Relaxed structures from a DFT study of V on W's site at the stacking fault on (110) in WSi2 (I4/mmm)

They can include metastable forms and reference structures, such as a clean host or a free molecule. Learned potentials proposed many of the starting structures, and made any amorphous part.

A guest at one site (Si88VW43), relaxed in r2SCAN:
132
Lattice="9.0289 0 0 4.4602 7.8503 0 -2.2572 0 24.9182" pbc="T T T"
Si 1.114 0.648 1.173
Si 5.628 0.648 1.172
W 3.372 1.962 1.171
W 7.887 1.962 1.17
Si 5.631 3.277 1.173
Si 10.145 3.277 1.172
Si 3.344 4.573 1.172
Si 7.858 4.573 1.173
W 5.602 5.888 1.17
W 10.117 5.888 1.17
Si 7.861 7.202 1.172
Si 12.376 7.202 1.173
W 0.001 0 3.444
Si 2.26 1.315 3.448
Si 6.774 1.315 3.445
Si 4.485 2.61 3.449
Si 9 2.61 3.446
W 2.23 3.926 3.442
W 6.744 3.925 3.444
Si 4.49 5.239 3.445
Si 9.004 5.239 3.446
Si 6.715 6.535 3.445
Si 11.23 6.535 3.446
W 8.975 7.849 3.442
Si 1.115 0.649 5.727
Si 5.625 0.648 5.716
W 3.372 1.962 5.718
W 7.887 1.962 5.718
Si 5.629 3.276 5.726
Si 10.149 3.276 5.716
Si 3.343 4.57 5.716
Si 7.854 4.57 5.719
W 5.603 5.887 5.717
W 10.117 5.887 5.718
Si 7.862 7.205 5.716
Si 12.379 7.204 5.718
W 0.001 0 7.99
Si 2.276 1.321 8.027
Si 6.774 1.311 7.987
Si 4.468 2.603 8.027
Si 8.999 2.613 7.988
W 2.228 3.926 7.983
W 6.743 3.924 7.99
Si 4.489 5.237 7.984
Si 9.003 5.235 7.988
Si 6.716 6.537 7.984
Si 11.23 6.539 7.988
W 8.976 7.848 7.983
Si 1.178 0.661 10.246
Si 5.625 0.663 10.244
V 3.372 1.963 10.242
W 7.887 1.963 10.242
Si 1.119 3.262 10.243
Si 5.566 3.264 10.246
Si 3.376 4.531 10.241
Si 7.888 4.57 10.243
W 5.603 5.888 10.239
W 10.117 5.888 10.239
Si 3.317 7.206 10.243
Si 7.829 7.244 10.241
Si 3.393 0.663 12.422
Si 3.351 3.262 12.422
Si 7.914 0.641 12.462
W 1.112 1.961 12.477
W 5.632 1.964 12.476
Si 7.859 3.284 12.461
Si 5.63 4.569 12.463
Si 10.144 4.569 12.461
W 3.344 5.887 12.471
W 7.86 5.889 12.471
Si 5.575 7.206 12.463
Si 10.089 7.207 12.461
W 2.258 0.002 14.721
W 6.773 0 14.726
Si 0.002 1.314 14.727
Si 4.515 1.311 14.72
Si 2.23 2.615 14.72
Si 6.742 2.612 14.727
W 4.487 3.925 14.721
W 9.001 3.927 14.726
Si 2.234 5.237 14.723
Si 6.747 5.239 14.725
Si 4.457 6.537 14.725
Si 8.971 6.54 14.724
Si -1.146 0.647 16.998
Si 3.368 0.647 16.996
W 1.115 1.963 16.995
W 5.629 1.963 16.995
Si 3.376 3.279 16.996
Si 7.89 3.279 16.998
Si 1.084 4.572 16.997
Si 5.597 4.572 16.995
W 3.345 5.888 16.995
W 7.859 5.888 16.995
Si 5.607 7.205 16.995
Si 10.12 7.204 16.997
W 2.257 0 19.27
W 6.772 0 19.27
Si 0.002 1.315 19.269
Si 4.516 1.315 19.269
Si 2.228 2.611 19.27
Si 6.742 2.61 19.27
W 4.487 3.925 19.27
W 9.002 3.925 19.27
Si 2.232 5.24 19.27
Si 6.746 5.24 19.269
Si 4.458 6.536 19.27
Si 8.972 6.536 19.27
Si -1.143 0.648 21.543
Si 3.371 0.648 21.543
W 1.115 1.963 21.543
W 5.63 1.963 21.543
Si 3.374 3.277 21.543
Si 7.888 3.277 21.543
Si 1.087 4.574 21.544
Si 5.601 4.574 21.543
W 3.345 5.888 21.543
W 7.86 5.888 21.543
Si 5.604 7.202 21.543
Si 10.118 7.202 21.543
W 2.257 0 23.816
W 6.772 0 23.816
Si 0.002 1.314 23.817
Si 4.516 1.314 23.817
Si 2.229 2.611 23.817
Si 6.743 2.611 23.817
W 4.487 3.925 23.816
W 9.002 3.925 23.816
Si 2.232 5.24 23.817
Si 6.746 5.24 23.817
Si 4.459 6.536 23.817
Si 8.973 6.536 23.817

A guest at one site (Si88VW43), relaxed in r2SCAN:
132
Lattice="9.0289 0 0 4.4602 7.8503 0 -2.2572 0 24.9182" pbc="T T T"
Si 1.114 0.648 1.177
Si 5.628 0.648 1.174
W 3.372 1.962 1.171
W 7.886 1.963 1.169
Si 5.63 3.277 1.174
Si 10.145 3.276 1.174
Si 3.344 4.573 1.174
Si 7.859 4.573 1.174
W 5.603 5.887 1.169
W 10.117 5.888 1.171
Si 7.861 7.202 1.174
Si 12.375 7.202 1.177
W 0 0 3.441
W 4.515 0 3.441
Si 6.774 1.313 3.445
Si 4.484 2.609 3.447
Si 9.001 2.609 3.446
W 2.23 3.925 3.441
W 6.745 3.925 3.443
Si 4.489 5.241 3.445
Si 9.005 5.24 3.447
Si 6.715 6.537 3.446
Si 2.255 1.312 3.456
Si 11.234 6.538 3.456
Si 5.626 0.648 5.715
W 3.371 1.962 5.717
W 7.885 1.965 5.712
Si 5.632 3.277 5.718
Si 10.146 3.278 5.714
Si 3.343 4.571 5.714
Si 7.857 4.572 5.719
W 5.605 5.884 5.712
W 10.119 5.888 5.717
Si 7.864 7.202 5.715
Si 1.096 0.638 5.753
Si 12.394 7.212 5.753
Si 2.23 1.295 7.979
Si 6.807 1.288 7.981
Si 4.485 2.612 7.98
Si 9.004 2.572 7.979
W 2.23 3.924 7.987
W 6.744 3.924 7.989
Si 9.005 5.237 7.98
Si 4.485 5.277 7.979
Si 6.682 6.561 7.981
Si 11.259 6.554 7.979
V 4.46 7.849 7.99
W 8.974 7.849 7.988
Si 1.126 0.641 10.2
Si 5.658 0.646 10.239
W 3.371 1.96 10.24
W 7.886 1.967 10.245
Si 1.085 3.281 10.236
Si 5.6 3.279 10.235
Si 3.375 4.569 10.236
Si 7.889 4.572 10.235
W 5.603 5.883 10.245
W 10.118 5.89 10.24
Si 3.334 7.209 10.2
Si 7.831 7.204 10.238
Si 3.398 0.644 12.461
Si 7.913 0.64 12.454
W 1.114 1.962 12.468
W 5.628 1.963 12.476
Si 3.344 3.28 12.461
Si 7.858 3.282 12.463
Si 5.631 4.569 12.463
Si 10.144 4.571 12.461
W 3.346 5.889 12.469
W 7.861 5.888 12.476
Si 5.576 7.21 12.454
Si 10.091 7.206 12.461
W 2.257 0.001 14.725
W 6.772 0.001 14.725
Si 0.002 1.313 14.724
Si 4.516 1.313 14.728
Si 2.226 2.612 14.726
Si 6.742 2.613 14.728
W 4.487 3.927 14.725
W 9.003 3.926 14.725
Si 2.233 5.239 14.726
Si 6.747 5.239 14.728
Si 4.458 6.539 14.725
Si 8.972 6.539 14.728
Si -1.146 0.647 17
Si 3.368 0.647 17
W 1.115 1.963 16.996
W 5.629 1.963 16.996
Si 3.376 3.279 17
Si 7.891 3.279 17
Si 1.084 4.572 17
Si 5.598 4.572 17
W 3.345 5.888 16.996
W 7.859 5.888 16.996
Si 5.606 7.204 17
Si 10.121 7.204 17
W 2.257 0 19.271
W 6.772 0 19.271
Si 0.002 1.315 19.272
Si 4.516 1.315 19.273
Si 2.228 2.61 19.273
Si 6.742 2.611 19.273
W 4.487 3.925 19.271
W 9.002 3.926 19.271
Si 2.232 5.241 19.272
Si 6.747 5.24 19.273
Si 4.458 6.536 19.273
Si 8.972 6.536 19.273
Si -1.143 0.648 21.546
Si 3.371 0.648 21.546
W 1.115 1.963 21.543
W 5.63 1.963 21.543
Si 3.374 3.277 21.546
Si 7.888 3.277 21.546
Si 1.087 4.574 21.546
Si 5.601 4.574 21.546
W 3.345 5.888 21.543
W 7.86 5.888 21.543
Si 5.604 7.202 21.546
Si 10.118 7.202 21.546
W 2.257 0 23.816
W 6.772 0 23.816
Si 0.001 1.314 23.82
Si 4.516 1.314 23.819
Si 2.228 2.611 23.82
Si 6.743 2.611 23.819
W 4.487 3.925 23.816
W 9.002 3.925 23.816
Si 2.232 5.24 23.819
Si 6.746 5.24 23.82
Si 4.459 6.536 23.819
Si 8.973 6.536 23.82

A guest at one site (Si88VW43), relaxed in r2SCAN:
132
Lattice="9.0289 0 0 4.4602 7.8503 0 -2.2572 0 24.9182" pbc="T T T"
Si 5.628 0.65 1.175
Si 1.118 0.651 1.185
W 3.372 1.962 1.169
W 7.887 1.962 1.169
Si 5.626 3.274 1.185
Si 10.146 3.275 1.175
Si 3.345 4.572 1.175
Si 7.857 4.572 1.176
W 5.602 5.888 1.169
W 10.117 5.888 1.17
Si 7.86 7.203 1.175
Si 12.376 7.202 1.176
W 0.002 0.001 3.442
Si 6.774 1.313 3.444
Si 9 2.612 3.444
W 2.228 3.929 3.436
W 6.743 3.924 3.442
Si 4.488 5.24 3.444
Si 9.002 5.239 3.448
Si 6.717 6.535 3.444
Si 11.231 6.536 3.448
W 8.977 7.846 3.436
Si 2.275 1.323 3.484
Si 4.47 2.601 3.485
Si 1.141 0.663 5.709
Si 5.593 0.67 5.709
V 3.373 1.962 5.716
W 7.887 1.962 5.716
Si 5.605 3.261 5.708
Si 10.181 3.254 5.709
Si 3.346 4.53 5.709
Si 7.856 4.571 5.709
W 5.603 5.887 5.717
W 10.117 5.887 5.717
Si 7.859 7.244 5.709
Si 12.378 7.203 5.708
Si 2.277 1.321 7.932
Si 4.468 2.603 7.933
W 0.001 0 7.987
Si 6.774 1.31 7.974
Si 8.999 2.614 7.974
W 2.228 3.928 7.994
W 6.743 3.923 7.987
Si 4.488 5.238 7.974
Si 9.002 5.237 7.97
Si 6.717 6.537 7.974
Si 11.231 6.538 7.971
W 8.976 7.846 7.994
Si 1.149 0.649 10.225
Si 5.657 0.646 10.237
W 3.372 1.962 10.24
W 7.887 1.963 10.24
Si 1.087 3.278 10.237
Si 5.596 3.276 10.224
Si 3.375 4.569 10.236
Si 7.886 4.57 10.236
W 5.603 5.888 10.24
W 10.117 5.888 10.239
Si 3.319 7.205 10.235
Si 7.83 7.206 10.236
Si 3.399 0.646 12.462
Si 7.914 0.645 12.464
W 1.114 1.963 12.474
W 5.63 1.963 12.473
Si 3.346 3.28 12.462
Si 7.859 3.28 12.463
Si 5.63 4.568 12.461
Si 10.144 4.57 12.464
W 3.345 5.888 12.473
W 7.859 5.888 12.473
Si 5.575 7.208 12.461
Si 10.09 7.206 12.463
W 2.258 0.001 14.725
W 6.772 0.001 14.726
Si 0.002 1.313 14.73
Si 4.517 1.313 14.73
Si 2.227 2.613 14.73
Si 6.742 2.613 14.73
W 4.488 3.926 14.725
W 9.002 3.926 14.726
Si 2.233 5.238 14.73
Si 6.747 5.238 14.729
Si 4.458 6.538 14.729
Si 8.972 6.538 14.73
Si -1.147 0.647 17.003
Si 3.368 0.647 17.003
W 1.115 1.963 16.997
W 5.629 1.963 16.997
Si 3.376 3.279 17.003
Si 7.891 3.279 17.003
Si 1.083 4.572 17.003
Si 5.598 4.572 17.003
W 3.345 5.888 16.997
W 7.859 5.888 16.997
Si 5.606 7.204 17.003
Si 10.121 7.204 17.003
W 2.257 0 19.271
W 6.772 0 19.271
Si 0.002 1.315 19.276
Si 4.517 1.315 19.275
Si 2.228 2.611 19.276
Si 6.742 2.611 19.276
W 4.487 3.925 19.271
W 9.002 3.925 19.271
Si 2.232 5.241 19.275
Si 6.747 5.241 19.275
Si 4.458 6.536 19.276
Si 8.972 6.536 19.276
Si -1.143 0.649 21.549
Si 3.371 0.649 21.549
W 1.115 1.963 21.544
W 5.63 1.963 21.543
Si 3.373 3.277 21.549
Si 7.888 3.277 21.549
Si 1.087 4.574 21.549
Si 5.601 4.573 21.549
W 3.345 5.888 21.543
W 7.86 5.888 21.543
Si 5.604 7.202 21.549
Si 10.118 7.203 21.549
W 2.258 -0.001 23.815
W 6.772 0 23.817
Si 0.002 1.315 23.824
Si 4.516 1.315 23.822
Si 2.228 2.611 23.824
Si 6.743 2.611 23.821
W 4.487 3.925 23.817
W 9.001 3.926 23.815
Si 2.232 5.239 23.822
Si 6.746 5.239 23.822
Si 4.459 6.536 23.821
Si 8.973 6.536 23.822

A guest at one site (Si88VW43), relaxed in r2SCAN:
132
Lattice="9.0289 0 0 4.4602 7.8503 0 -2.2572 0 24.9182" pbc="T T T"
Si 1.144 0.665 1.168
Si 5.595 0.672 1.168
V 3.372 1.962 1.169
W 7.887 1.962 1.17
Si 5.601 3.259 1.168
Si 10.179 3.252 1.168
Si 3.349 4.532 1.168
Si 7.859 4.573 1.168
W 5.603 5.887 1.169
W 10.117 5.887 1.17
Si 7.856 7.243 1.168
Si 12.375 7.201 1.168
W 0.002 0.001 3.441
Si 2.276 1.324 3.392
Si 6.774 1.313 3.433
Si 4.47 2.601 3.393
Si 9 2.612 3.434
W 2.228 3.929 3.447
W 6.743 3.924 3.441
Si 4.488 5.24 3.433
Si 9.003 5.239 3.429
Si 6.717 6.535 3.434
Si 11.231 6.536 3.43
W 8.977 7.846 3.447
Si 1.116 0.649 5.692
Si 5.625 0.648 5.702
W 3.373 1.962 5.717
W 7.887 1.962 5.717
Si 5.629 3.276 5.691
Si 10.149 3.277 5.702
Si 3.342 4.57 5.702
Si 7.855 4.571 5.701
W 5.603 5.888 5.717
W 10.117 5.888 5.716
Si 7.863 7.205 5.702
Si 12.38 7.204 5.7
W 0 -0.001 7.986
Si 2.26 1.312 7.971
Si 6.774 1.312 7.973
Si 4.485 2.612 7.971
Si 9 2.612 7.974
W 2.23 3.925 7.988
W 6.744 3.924 7.986
Si 4.49 5.237 7.973
Si 9.004 5.237 7.973
Si 6.715 6.537 7.974
Si 11.23 6.537 7.973
W 8.975 7.849 7.988
Si 1.142 0.646 10.239
Si 5.656 0.645 10.24
W 3.372 1.962 10.239
W 7.887 1.962 10.239
Si 1.088 3.279 10.239
Si 5.602 3.279 10.238
Si 3.372 4.571 10.24
Si 7.886 4.571 10.239
W 5.602 5.888 10.239
W 10.117 5.887 10.239
Si 3.318 7.205 10.238
Si 7.832 7.205 10.239
Si 3.399 0.646 12.469
Si 7.914 0.646 12.469
W 1.115 1.963 12.474
W 5.629 1.963 12.474
Si 3.345 3.28 12.468
Si 7.86 3.28 12.468
Si 5.629 4.571 12.469
Si 10.144 4.571 12.469
W 3.345 5.888 12.474
W 7.859 5.888 12.474
Si 5.575 7.206 12.468
Si 10.09 7.205 12.468
W 2.257 0.001 14.726
W 6.772 0.001 14.726
Si 0.002 1.314 14.735
Si 4.517 1.313 14.735
Si 2.227 2.613 14.735
Si 6.742 2.613 14.735
W 4.487 3.926 14.726
W 9.002 3.926 14.726
Si 2.232 5.239 14.735
Si 6.747 5.239 14.735
Si 4.457 6.539 14.735
Si 8.972 6.539 14.735
Si -1.147 0.647 17.009
Si 3.367 0.647 17.008
W 1.114 1.963 16.997
W 5.629 1.963 16.997
Si 3.376 3.279 17.008
Si 7.89 3.279 17.008
Si 1.083 4.572 17.008
Si 5.597 4.572 17.009
W 3.345 5.888 16.997
W 7.859 5.888 16.997
Si 5.606 7.205 17.008
Si 10.121 7.205 17.009
W 2.257 -0.001 19.271
W 6.772 0 19.272
Si 0.002 1.315 19.283
Si 4.516 1.315 19.28
Si 2.227 2.61 19.283
Si 6.742 2.61 19.28
W 4.487 3.925 19.272
W 9.001 3.926 19.271
Si 2.232 5.24 19.28
Si 6.746 5.24 19.28
Si 4.458 6.536 19.28
Si 8.972 6.536 19.281
W 1.115 1.962 21.542
W 5.63 1.962 21.542
W 3.345 5.888 21.542
W 7.86 5.888 21.543
Si 3.37 0.65 21.551
Si -1.139 0.651 21.562
Si 3.369 3.274 21.562
Si 7.889 3.275 21.551
Si 1.088 4.572 21.551
Si 5.6 4.573 21.553
Si 5.603 7.203 21.551
Si 10.119 7.203 21.553
W 6.774 0.001 23.816
Si 4.515 1.312 23.821
Si 6.744 2.613 23.821
W 4.486 3.924 23.816
W 8.999 3.929 23.809
Si 2.23 5.24 23.821
Si 6.745 5.238 23.825
Si 4.461 6.535 23.821
Si 8.975 6.537 23.825
W 6.72 7.846 23.809
Si 0.017 1.323 23.861
Si 2.213 2.601 23.861

A guest at one site (Si88VW43), relaxed in r2SCAN:
132
Lattice="9.0289 0 0 4.4602 7.8503 0 -2.2572 0 24.9182" pbc="T T T"
Si 5.612 0.639 1.122
Si 7.876 7.211 1.122
Si 1.114 0.65 1.163
W 3.37 1.967 1.176
W 7.885 1.962 1.169
Si 5.629 3.278 1.163
Si 10.144 3.276 1.159
Si 3.345 4.574 1.159
Si 7.86 4.573 1.163
W 5.604 5.889 1.169
W 10.119 5.884 1.176
Si 12.375 7.2 1.163
W 0 0 3.442
W 4.514 0 3.442
Si 2.26 1.313 3.432
Si 6.769 1.312 3.421
Si 4.486 2.609 3.433
Si 8.998 2.61 3.431
W 2.23 3.925 3.441
W 6.745 3.925 3.442
Si 4.491 5.241 3.431
Si 9.003 5.241 3.432
Si 6.72 6.538 3.422
Si 11.229 6.537 3.433
Si 1.111 0.646 5.703
Si 5.625 0.646 5.7
W 3.372 1.963 5.717
W 7.887 1.962 5.715
Si 5.634 3.278 5.703
Si 10.148 3.279 5.702
Si 3.341 4.571 5.703
Si 7.856 4.572 5.703
W 5.603 5.888 5.715
W 10.117 5.887 5.717
Si 7.864 7.204 5.7
Si 12.378 7.204 5.703
Si 2.26 1.312 7.976
Si 6.774 1.312 7.975
Si 4.485 2.612 7.976
Si 8.999 2.612 7.975
W 2.23 3.924 7.987
W 6.744 3.924 7.987
Si 4.49 5.237 7.975
Si 9.004 5.237 7.976
Si 6.715 6.537 7.975
Si 11.229 6.537 7.976
W 4.46 7.85 7.987
W 8.974 7.849 7.986
Si 1.142 0.645 10.242
Si 5.656 0.645 10.242
W 3.372 1.962 10.239
W 7.887 1.962 10.239
Si 1.088 3.28 10.242
Si 5.602 3.279 10.242
Si 3.372 4.57 10.242
Si 7.887 4.57 10.242
W 5.602 5.888 10.239
W 10.117 5.888 10.239
Si 3.318 7.205 10.242
Si 7.833 7.205 10.241
Si 3.399 0.646 12.471
Si 7.914 0.646 12.471
W 1.115 1.963 12.474
W 5.629 1.963 12.474
Si 3.345 3.28 12.471
Si 7.86 3.28 12.471
Si 5.63 4.571 12.471
Si 10.144 4.571 12.471
W 3.345 5.888 12.474
W 7.859 5.888 12.474
Si 5.575 7.205 12.471
Si 10.09 7.205 12.47
W 2.258 0.001 14.726
W 6.772 0.001 14.726
Si 0.003 1.313 14.737
Si 4.517 1.313 14.738
Si 2.228 2.613 14.737
Si 6.742 2.613 14.738
W 4.488 3.926 14.726
W 9.002 3.926 14.726
Si 2.233 5.239 14.738
Si 6.747 5.238 14.737
Si 4.458 6.538 14.738
Si 8.972 6.538 14.737
Si -1.146 0.646 17.01
Si 3.368 0.646 17.013
W 1.114 1.963 16.996
W 5.629 1.962 16.998
Si 3.376 3.279 17.01
Si 7.89 3.279 17.01
Si 1.084 4.572 17.011
Si 5.598 4.572 17.01
W 3.345 5.888 16.998
W 7.86 5.887 16.996
Si 5.607 7.204 17.013
Si 10.12 7.204 17.01
W 2.257 0 19.271
W 6.772 0 19.27
Si 0.003 1.313 19.28
Si 4.512 1.312 19.291
Si 2.229 2.609 19.281
Si 6.741 2.609 19.282
W 4.487 3.925 19.27
W 9.002 3.925 19.271
Si 2.234 5.241 19.282
Si 6.746 5.241 19.28
Si 4.463 6.538 19.291
Si 8.972 6.537 19.281
W 1.113 1.967 21.537
W 5.628 1.961 21.543
W 3.347 5.889 21.543
W 7.862 5.883 21.537
Si 3.355 0.639 21.591
Si -1.143 0.65 21.55
Si 3.372 3.277 21.55
Si 7.887 3.276 21.554
Si 1.088 4.574 21.554
Si 5.603 4.573 21.55
Si 5.62 7.211 21.591
Si 10.118 7.2 21.55
V 2.257 0 23.816
W 6.772 0 23.816
Si 0.035 1.29 23.816
Si 4.486 1.297 23.816
Si 2.233 2.57 23.816
Si 6.744 2.611 23.815
W 4.487 3.925 23.816
W 9.002 3.925 23.816
Si 2.231 5.239 23.816
Si 6.741 5.28 23.816
Si 4.488 6.553 23.815
Si 8.94 6.56 23.815
